Relaxed structures from a DFT study of the reaction BCl3 → BCl2* + Cl* (dissociative adsorption) on bare Ru(0001)

They can include metastable forms and reference structures, such as a clean host or a free molecule. Learned potentials proposed many of the starting structures, and made any amorphous part.

A slab (Ru64), relaxed in r2SCAN+rVV10 with the first 32 atoms held:
64
Lattice="10.788 0 0 -5.394 9.3427 0 0 0 22.5" pbc="T T F"
Ru 0 1.557 6
Ru 2.697 1.557 6
Ru 5.394 1.557 6
Ru 8.091 1.557 6
Ru -1.348 3.893 6
Ru 1.349 3.893 6
Ru 4.046 3.893 6
Ru 6.743 3.893 6
Ru -2.697 6.229 6
Ru 0 6.229 6
Ru 2.697 6.229 6
Ru 5.394 6.229 6
Ru -4.045 8.564 6
Ru -1.348 8.564 6
Ru 1.349 8.564 6
Ru 4.046 8.564 6
Ru 1.349 0.779 8.126
Ru 4.045 0.779 8.126
Ru 6.743 0.779 8.126
Ru 9.44 0.779 8.126
Ru 0 3.114 8.126
Ru 2.697 3.114 8.126
Ru 5.394 3.114 8.126
Ru 8.091 3.114 8.126
Ru -1.348 5.45 8.126
Ru 1.349 5.45 8.126
Ru 4.046 5.45 8.126
Ru 6.743 5.45 8.126
Ru -2.697 7.786 8.126
Ru 0 7.786 8.126
Ru 2.697 7.786 8.126
Ru 5.394 7.786 8.126
Ru -0.002 1.559 10.254
Ru 2.695 1.558 10.254
Ru 5.392 1.559 10.254
Ru 8.089 1.559 10.254
Ru -1.351 3.894 10.254
Ru 1.346 3.894 10.254
Ru 4.043 3.894 10.254
Ru 6.74 3.894 10.254
Ru -2.699 6.23 10.254
Ru -0.002 6.229 10.254
Ru 2.695 6.23 10.254
Ru 5.391 6.23 10.254
Ru -4.048 8.565 10.254
Ru -1.351 8.566 10.254
Ru 1.346 8.565 10.254
Ru 4.043 8.566 10.254
Ru 1.346 0.782 12.304
Ru 4.042 0.779 12.303
Ru 6.739 0.781 12.304
Ru 9.435 0.781 12.304
Ru -0.003 3.116 12.304
Ru 2.692 3.116 12.304
Ru 5.392 3.116 12.304
Ru 8.087 3.115 12.304
Ru -1.351 5.452 12.304
Ru 1.345 5.451 12.304
Ru 4.043 5.453 12.304
Ru 6.738 5.453 12.304
Ru -2.7 7.788 12.304
Ru -0.004 7.788 12.303
Ru 2.694 7.788 12.304
Ru 5.391 7.786 12.304

A slab (BCl3Ru64), relaxed in r2SCAN+rVV10 with the first 32 atoms held:
68
Lattice="10.788 0 0 -5.394 9.3427 0 0 0 22.5" pbc="T T F"
Ru 0 1.557 6
Ru 2.697 1.557 6
Ru 5.394 1.557 6
Ru 8.091 1.557 6
Ru -1.348 3.893 6
Ru 1.349 3.893 6
Ru 4.046 3.893 6
Ru 6.743 3.893 6
Ru -2.697 6.229 6
Ru 0 6.229 6
Ru 2.697 6.229 6
Ru 5.394 6.229 6
Ru -4.045 8.564 6
Ru -1.348 8.564 6
Ru 1.349 8.564 6
Ru 4.046 8.564 6
Ru 1.349 0.779 8.126
Ru 4.045 0.779 8.126
Ru 6.743 0.779 8.126
Ru 9.44 0.779 8.126
Ru 0 3.114 8.126
Ru 2.697 3.114 8.126
Ru 5.394 3.114 8.126
Ru 8.091 3.114 8.126
Ru -1.348 5.45 8.126
Ru 1.349 5.45 8.126
Ru 4.046 5.45 8.126
Ru 6.743 5.45 8.126
Ru -2.697 7.786 8.126
Ru 0 7.786 8.126
Ru 2.697 7.786 8.126
Ru 5.394 7.786 8.126
Ru 5.392 1.558 10.242
Ru 4.044 3.894 10.242
Ru 6.741 3.894 10.241
Ru -0.003 1.558 10.256
Ru 2.699 1.56 10.262
Ru 8.084 1.561 10.261
Ru -1.346 3.896 10.253
Ru 1.342 3.897 10.253
Ru -2.695 6.232 10.254
Ru -0.002 6.229 10.272
Ru 2.69 6.232 10.253
Ru 5.392 6.225 10.262
Ru -4.047 8.564 10.255
Ru -1.351 8.561 10.254
Ru 1.347 8.561 10.253
Ru 4.043 8.566 10.255
Ru 1.354 0.786 12.298
Ru 4.025 0.798 12.288
Ru 6.756 0.798 12.288
Ru 9.428 0.785 12.298
Ru -0.003 3.06 12.294
Ru 2.699 3.091 12.288
Ru 5.392 3.116 12.302
Ru 8.08 3.092 12.288
Ru 4.066 5.46 12.288
Ru 6.715 5.458 12.289
Ru -2.747 7.815 12.294
Ru 2.742 7.815 12.293
Ru 5.391 7.777 12.298
Ru -1.401 5.422 12.371
Ru 1.394 5.423 12.377
Ru -0.002 7.845 12.37
B 0.012 6.218 14.072
Cl -1.521 5.34 14.804
Cl 1.542 5.326 14.807
Cl 0.02 7.982 14.804

A slab (BCl3Ru64), relaxed in r2SCAN+rVV10 with the first 32 atoms held:
68
Lattice="10.788 0 0 -5.394 9.3427 0 0 0 22.5" pbc="T T F"
Ru 0 1.557 6
Ru 2.697 1.557 6
Ru 5.394 1.557 6
Ru 8.091 1.557 6
Ru -1.348 3.893 6
Ru 1.349 3.893 6
Ru 4.046 3.893 6
Ru 6.743 3.893 6
Ru -2.697 6.229 6
Ru 0 6.229 6
Ru 2.697 6.229 6
Ru 5.394 6.229 6
Ru -4.045 8.564 6
Ru -1.348 8.564 6
Ru 1.349 8.564 6
Ru 4.046 8.564 6
Ru 1.349 0.779 8.126
Ru 4.045 0.779 8.126
Ru 6.743 0.779 8.126
Ru 9.44 0.779 8.126
Ru 0 3.114 8.126
Ru 2.697 3.114 8.126
Ru 5.394 3.114 8.126
Ru 8.091 3.114 8.126
Ru -1.348 5.45 8.126
Ru 1.349 5.45 8.126
Ru 4.046 5.45 8.126
Ru 6.743 5.45 8.126
Ru -2.697 7.786 8.126
Ru 0 7.786 8.126
Ru 2.697 7.786 8.126
Ru 5.394 7.786 8.126
Ru 2.7 1.554 10.249
Ru 5.388 1.555 10.249
Ru -1.351 3.892 10.24
Ru 1.345 3.9 10.249
Ru 4.044 3.894 10.246
Ru 6.741 3.9 10.249
Ru 2.689 6.227 10.249
Ru 5.398 6.227 10.249
Ru -4.05 8.566 10.242
Ru 1.348 8.567 10.241
Ru 0.003 1.561 10.264
Ru 8.084 1.561 10.264
Ru -2.696 6.231 10.272
Ru -0.005 6.231 10.273
Ru -1.351 8.562 10.272
Ru 4.044 8.56 10.264
Ru 1.335 0.804 12.29
Ru 4.042 0.833 12.292
Ru 6.753 0.801 12.29
Ru 9.435 0.781 12.3
Ru 0.011 3.095 12.29
Ru 2.693 3.116 12.299
Ru 5.39 3.117 12.298
Ru 8.076 3.093 12.29
Ru 1.392 5.424 12.291
Ru 6.693 5.426 12.292
Ru 4.043 5.452 12.299
Ru 2.719 7.787 12.29
Ru 5.365 7.784 12.29
Ru -1.353 5.42 12.374
Ru -2.731 7.806 12.368
Ru 0.024 7.804 12.372
B -1.339 6.995 14.142
Cl -1.343 5.231 14.825
Cl -2.868 7.877 14.818
Cl 0.187 7.882 14.822

A slab (BCl3Ru64), relaxed in r2SCAN+rVV10 with the first 32 atoms held:
68
Lattice="10.788 0 0 -5.394 9.3427 0 0 0 22.5" pbc="T T F"
Ru 0 1.557 6
Ru 2.697 1.557 6
Ru 5.394 1.557 6
Ru 8.091 1.557 6
Ru -1.348 3.893 6
Ru 1.349 3.893 6
Ru 4.046 3.893 6
Ru 6.743 3.893 6
Ru -2.697 6.229 6
Ru 0 6.229 6
Ru 2.697 6.229 6
Ru 5.394 6.229 6
Ru -4.045 8.564 6
Ru -1.348 8.564 6
Ru 1.349 8.564 6
Ru 4.046 8.564 6
Ru 1.349 0.779 8.126
Ru 4.045 0.779 8.126
Ru 6.743 0.779 8.126
Ru 9.44 0.779 8.126
Ru 0 3.114 8.126
Ru 2.697 3.114 8.126
Ru 5.394 3.114 8.126
Ru 8.091 3.114 8.126
Ru -1.348 5.45 8.126
Ru 1.349 5.45 8.126
Ru 4.046 5.45 8.126
Ru 6.743 5.45 8.126
Ru -2.697 7.786 8.126
Ru 0 7.786 8.126
Ru 2.697 7.786 8.126
Ru 5.394 7.786 8.126
Ru 2.7 1.555 10.249
Ru 5.388 1.555 10.249
Ru -1.351 3.893 10.239
Ru 1.345 3.901 10.249
Ru 4.043 3.894 10.246
Ru 6.742 3.9 10.249
Ru 2.69 6.227 10.249
Ru 5.398 6.227 10.249
Ru -4.05 8.567 10.241
Ru 1.348 8.568 10.241
Ru 0.003 1.561 10.263
Ru 8.084 1.562 10.264
Ru -2.695 6.231 10.272
Ru -0.006 6.231 10.272
Ru -1.351 8.562 10.271
Ru 4.044 8.559 10.264
Ru 1.335 0.804 12.29
Ru 4.043 0.833 12.293
Ru 6.752 0.802 12.289
Ru 9.436 0.779 12.3
Ru 0.011 3.095 12.29
Ru 2.694 3.117 12.299
Ru 5.389 3.117 12.299
Ru 8.076 3.094 12.29
Ru 1.392 5.425 12.291
Ru 6.693 5.425 12.292
Ru 4.042 5.452 12.299
Ru 2.719 7.787 12.29
Ru 5.365 7.786 12.29
Ru -1.353 5.422 12.377
Ru -2.732 7.805 12.368
Ru 0.025 7.805 12.368
B -1.348 6.981 14.14
Cl -1.352 5.213 14.825
Cl -2.876 7.866 14.817
Cl 0.178 7.867 14.82

A slab (BCl3Ru64), relaxed in r2SCAN+rVV10 with the first 32 atoms held:
68
Lattice="10.788 0 0 -5.394 9.3427 0 0 0 22.5" pbc="T T F"
Ru 0 1.557 6
Ru 2.697 1.557 6
Ru 5.394 1.557 6
Ru 8.091 1.557 6
Ru -1.348 3.893 6
Ru 1.348 3.893 6
Ru 4.045 3.893 6
Ru 6.743 3.893 6
Ru -2.697 6.228 6
Ru 0 6.228 6
Ru 2.697 6.228 6
Ru 5.394 6.228 6
Ru -4.045 8.564 6
Ru -1.348 8.564 6
Ru 1.348 8.564 6
Ru 4.045 8.564 6
Ru 1.348 0.779 8.126
Ru 4.045 0.779 8.126
Ru 6.743 0.779 8.126
Ru 9.44 0.779 8.126
Ru 0 3.114 8.126
Ru 2.697 3.114 8.126
Ru 5.394 3.114 8.126
Ru 8.091 3.114 8.126
Ru -1.348 5.45 8.126
Ru 1.348 5.45 8.126
Ru 4.045 5.45 8.126
Ru 6.743 5.45 8.126
Ru -2.697 7.786 8.126
Ru 0 7.786 8.126
Ru 2.697 7.786 8.126
Ru 5.394 7.786 8.126
Ru 5.392 1.558 10.241
Ru 4.044 3.894 10.241
Ru 6.741 3.894 10.241
Ru -0.003 1.559 10.256
Ru 2.699 1.561 10.262
Ru 8.084 1.561 10.262
Ru -1.346 3.896 10.253
Ru 1.342 3.897 10.253
Ru -2.695 6.233 10.254
Ru -0.002 6.23 10.273
Ru 2.69 6.232 10.253
Ru 5.392 6.225 10.262
Ru -4.046 8.565 10.255
Ru -1.351 8.561 10.254
Ru 1.347 8.561 10.253
Ru 4.043 8.566 10.256
Ru 1.355 0.787 12.298
Ru 4.024 0.798 12.288
Ru 6.757 0.798 12.289
Ru 9.427 0.786 12.298
Ru -0.003 3.061 12.294
Ru 2.699 3.091 12.288
Ru 5.391 3.116 12.302
Ru 8.081 3.092 12.288
Ru 4.066 5.46 12.288
Ru 6.715 5.459 12.288
Ru -2.747 7.815 12.294
Ru 2.742 7.815 12.293
Ru 5.391 7.776 12.298
Ru -1.401 5.422 12.372
Ru 1.394 5.424 12.375
Ru -0.002 7.845 12.371
B 0.007 6.223 14.074
Cl -1.522 5.339 14.805
Cl 1.538 5.338 14.807
Cl 0.009 7.988 14.805

A slab (BCl3Ru64), relaxed in r2SCAN+rVV10 with the first 32 atoms held:
68
Lattice="10.788 0 0 -5.394 9.3427 0 0 0 22.5" pbc="T T F"
Ru 0 1.557 6
Ru 2.697 1.557 6
Ru 5.394 1.557 6
Ru 8.091 1.557 6
Ru -1.348 3.893 6
Ru 1.349 3.893 6
Ru 4.046 3.893 6
Ru 6.743 3.893 6
Ru -2.697 6.229 6
Ru 0 6.229 6
Ru 2.697 6.229 6
Ru 5.394 6.229 6
Ru -4.045 8.564 6
Ru -1.348 8.564 6
Ru 1.349 8.564 6
Ru 4.046 8.564 6
Ru 1.349 0.779 8.126
Ru 4.045 0.779 8.126
Ru 6.743 0.779 8.126
Ru 9.44 0.779 8.126
Ru 0 3.114 8.126
Ru 2.697 3.114 8.126
Ru 5.394 3.114 8.126
Ru 8.091 3.114 8.126
Ru -1.348 5.45 8.126
Ru 1.349 5.45 8.126
Ru 4.046 5.45 8.126
Ru 6.743 5.45 8.126
Ru -2.697 7.786 8.126
Ru 0 7.786 8.126
Ru 2.697 7.786 8.126
Ru 5.394 7.786 8.126
Ru 8.094 1.558 10.242
Ru -1.354 3.892 10.239
Ru 6.743 3.899 10.242
Ru -0.004 1.552 10.255
Ru 2.695 1.556 10.257
Ru 5.393 1.559 10.253
Ru 1.354 3.899 10.254
Ru 4.033 3.899 10.256
Ru -2.707 6.232 10.256
Ru 0.007 6.234 10.253
Ru 2.695 6.231 10.261
Ru 5.392 6.231 10.26
Ru -4.046 8.567 10.261
Ru -1.352 8.567 10.256
Ru 1.346 8.554 10.257
Ru 4.044 8.565 10.26
Ru 1.344 0.768 12.296
Ru 4.049 0.784 12.297
Ru 6.725 0.8 12.284
Ru 9.447 0.79 12.289
Ru -0.01 3.108 12.311
Ru 2.721 3.058 12.301
Ru 5.4 3.094 12.284
Ru 8.055 3.097 12.292
Ru -1.361 5.45 12.308
Ru 6.752 5.457 12.291
Ru -2.712 7.792 12.298
Ru -0.039 7.838 12.301
Ru 5.434 7.811 12.298
Ru 1.293 5.423 12.426
Ru 4.115 5.416 12.366
Ru 2.699 7.869 12.367
B 2.668 6.212 13.798
Cl -0.08 4.622 14.255
Cl 3.791 5.084 14.812
Cl 2.27 7.749 14.817

A slab (BCl3Ru64), relaxed in r2SCAN+rVV10 with the first 32 atoms held:
68
Lattice="10.788 0 0 -5.394 9.3427 0 0 0 22.5" pbc="T T F"
Ru 0 1.557 6
Ru 2.697 1.557 6
Ru 5.394 1.557 6
Ru 8.091 1.557 6
Ru -1.348 3.893 6
Ru 1.349 3.893 6
Ru 4.046 3.893 6
Ru 6.743 3.893 6
Ru -2.697 6.229 6
Ru 0 6.229 6
Ru 2.697 6.229 6
Ru 5.394 6.229 6
Ru -4.045 8.564 6
Ru -1.348 8.564 6
Ru 1.349 8.564 6
Ru 4.046 8.564 6
Ru 1.349 0.779 8.126
Ru 4.045 0.779 8.126
Ru 6.743 0.779 8.126
Ru 9.44 0.779 8.126
Ru 0 3.114 8.126
Ru 2.697 3.114 8.126
Ru 5.394 3.114 8.126
Ru 8.091 3.114 8.126
Ru -1.348 5.45 8.126
Ru 1.349 5.45 8.126
Ru 4.046 5.45 8.126
Ru 6.743 5.45 8.126
Ru -2.697 7.786 8.126
Ru 0 7.786 8.126
Ru 2.697 7.786 8.126
Ru 5.394 7.786 8.126
Ru 2.69 1.546 10.213
Ru -0.005 6.23 10.206
Ru -1.349 8.569 10.242
Ru 0.005 1.563 10.273
Ru 5.39 1.555 10.255
Ru 8.088 1.564 10.257
Ru -1.347 3.882 10.274
Ru 1.351 3.898 10.254
Ru 4.042 3.898 10.254
Ru 6.748 3.895 10.254
Ru -2.715 6.228 10.256
Ru 2.694 6.228 10.255
Ru 5.4 6.234 10.269
Ru -4.057 8.566 10.265
Ru 1.355 8.566 10.256
Ru 4.045 8.564 10.26
Ru 1.341 0.763 12.297
Ru 4.026 0.834 12.291
Ru 6.75 0.793 12.302
Ru 9.432 0.769 12.305
Ru 2.751 3.089 12.322
Ru 5.412 3.095 12.298
Ru 8.065 3.102 12.306
Ru 6.729 5.426 12.299
Ru -1.376 5.463 12.298
Ru 1.377 5.489 12.308
Ru -2.689 7.796 12.315
Ru 0.009 7.764 12.308
Ru 2.7 7.816 12.3
Ru 5.386 7.813 12.302
Ru 0.007 3.112 12.361
Ru 4.046 5.453 12.361
B 2.065 4.31 13.924
Cl -1.338 7.009 14.233
Cl 0.614 3.545 14.835
Cl 3.395 5.052 14.976

A slab (BCl3Ru64), relaxed in r2SCAN+rVV10 with the first 32 atoms held:
68
Lattice="10.788 0 0 -5.394 9.3427 0 0 0 22.5" pbc="T T F"
Ru 0 1.557 6
Ru 2.697 1.557 6
Ru 5.394 1.557 6
Ru 8.091 1.557 6
Ru -1.348 3.893 6
Ru 1.349 3.893 6
Ru 4.046 3.893 6
Ru 6.743 3.893 6
Ru -2.697 6.229 6
Ru 0 6.229 6
Ru 2.697 6.229 6
Ru 5.394 6.229 6
Ru -4.045 8.564 6
Ru -1.348 8.564 6
Ru 1.349 8.564 6
Ru 4.046 8.564 6
Ru 1.349 0.779 8.126
Ru 4.045 0.779 8.126
Ru 6.743 0.779 8.126
Ru 9.44 0.779 8.126
Ru 0 3.114 8.126
Ru 2.697 3.114 8.126
Ru 5.394 3.114 8.126
Ru 8.091 3.114 8.126
Ru -1.348 5.45 8.126
Ru 1.349 5.45 8.126
Ru 4.046 5.45 8.126
Ru 6.743 5.45 8.126
Ru -2.697 7.786 8.126
Ru 0 7.786 8.126
Ru 2.697 7.786 8.126
Ru 5.394 7.786 8.126
Ru 0.004 1.559 10.249
Ru -1.348 3.892 10.231
Ru 1.356 3.879 10.212
Ru 4.052 8.56 10.222
Ru 2.702 1.546 10.259
Ru 5.386 1.563 10.251
Ru 8.084 1.557 10.257
Ru 4.045 3.899 10.274
Ru 6.736 3.889 10.255
Ru -2.703 6.236 10.256
Ru -0.007 6.235 10.253
Ru 2.688 6.234 10.254
Ru 5.385 6.228 10.276
Ru -4.039 8.566 10.265
Ru -1.358 8.572 10.267
Ru 1.343 8.564 10.258
Ru 9.426 0.725 12.283
Ru 1.346 0.774 12.3
Ru 4.035 0.802 12.31
Ru 6.741 0.801 12.297
Ru 0.013 3.137 12.319
Ru 2.705 3.083 12.291
Ru 5.385 3.104 12.303
Ru 8.087 3.108 12.326
Ru -1.362 5.435 12.313
Ru 1.332 5.444 12.289
Ru 6.723 5.471 12.294
Ru -2.728 7.798 12.304
Ru 5.424 7.8 12.298
Ru 2.694 7.862 12.33
Ru 4.041 5.451 12.37
Ru 0.003 7.793 12.35
B 2.058 6.553 13.911
Cl -1.352 3.882 14.237
Cl 3.457 5.802 14.879
Cl 0.71 7.388 14.901

A slab (BCl3Ru64), relaxed in r2SCAN+rVV10 with the first 32 atoms held:
68
Lattice="10.788 0 0 -5.394 9.3427 0 0 0 22.5" pbc="T T F"
Ru 0 1.557 6
Ru 2.697 1.557 6
Ru 5.394 1.557 6
Ru 8.091 1.557 6
Ru -1.348 3.893 6
Ru 1.348 3.893 6
Ru 4.045 3.893 6
Ru 6.743 3.893 6
Ru -2.697 6.228 6
Ru 0 6.228 6
Ru 2.697 6.228 6
Ru 5.394 6.228 6
Ru -4.045 8.564 6
Ru -1.348 8.564 6
Ru 1.348 8.564 6
Ru 4.045 8.564 6
Ru 1.348 0.779 8.126
Ru 4.045 0.779 8.126
Ru 6.743 0.779 8.126
Ru 9.44 0.779 8.126
Ru 0 3.114 8.126
Ru 2.697 3.114 8.126
Ru 5.394 3.114 8.126
Ru 8.091 3.114 8.126
Ru -1.348 5.45 8.126
Ru 1.348 5.45 8.126
Ru 4.045 5.45 8.126
Ru 6.743 5.45 8.126
Ru -2.697 7.786 8.126
Ru 0 7.786 8.126
Ru 2.697 7.786 8.126
Ru 5.394 7.786 8.126
Ru 2.692 1.554 10.242
Ru 5.394 1.555 10.242
Ru -1.35 8.57 10.239
Ru -0.003 1.559 10.261
Ru 8.089 1.559 10.26
Ru -1.351 3.894 10.261
Ru 1.336 3.901 10.257
Ru 4.043 3.893 10.253
Ru 6.749 3.901 10.257
Ru -2.699 6.22 10.252
Ru -0.003 6.221 10.253
Ru 2.696 6.231 10.256
Ru 5.39 6.23 10.256
Ru -4.054 8.571 10.256
Ru 1.351 8.57 10.255
Ru 4.043 8.563 10.261
Ru 9.435 0.732 12.297
Ru 1.349 0.767 12.291
Ru 4.041 0.818 12.292
Ru 6.737 0.766 12.29
Ru 2.717 3.119 12.284
Ru 5.367 3.119 12.284
Ru 4.042 5.444 12.298
Ru 1.409 5.457 12.301
Ru 6.677 5.458 12.301
Ru -2.703 7.797 12.308
Ru -0.002 7.798 12.31
Ru 2.705 7.796 12.297
Ru 5.38 7.796 12.298
Ru 0.064 3.071 12.366
Ru 8.019 3.071 12.367
Ru -1.353 5.511 12.425
B -1.351 3.926 13.797
Cl -1.348 7.103 14.254
Cl 0.186 3.516 14.814
Cl 7.906 3.504 14.818
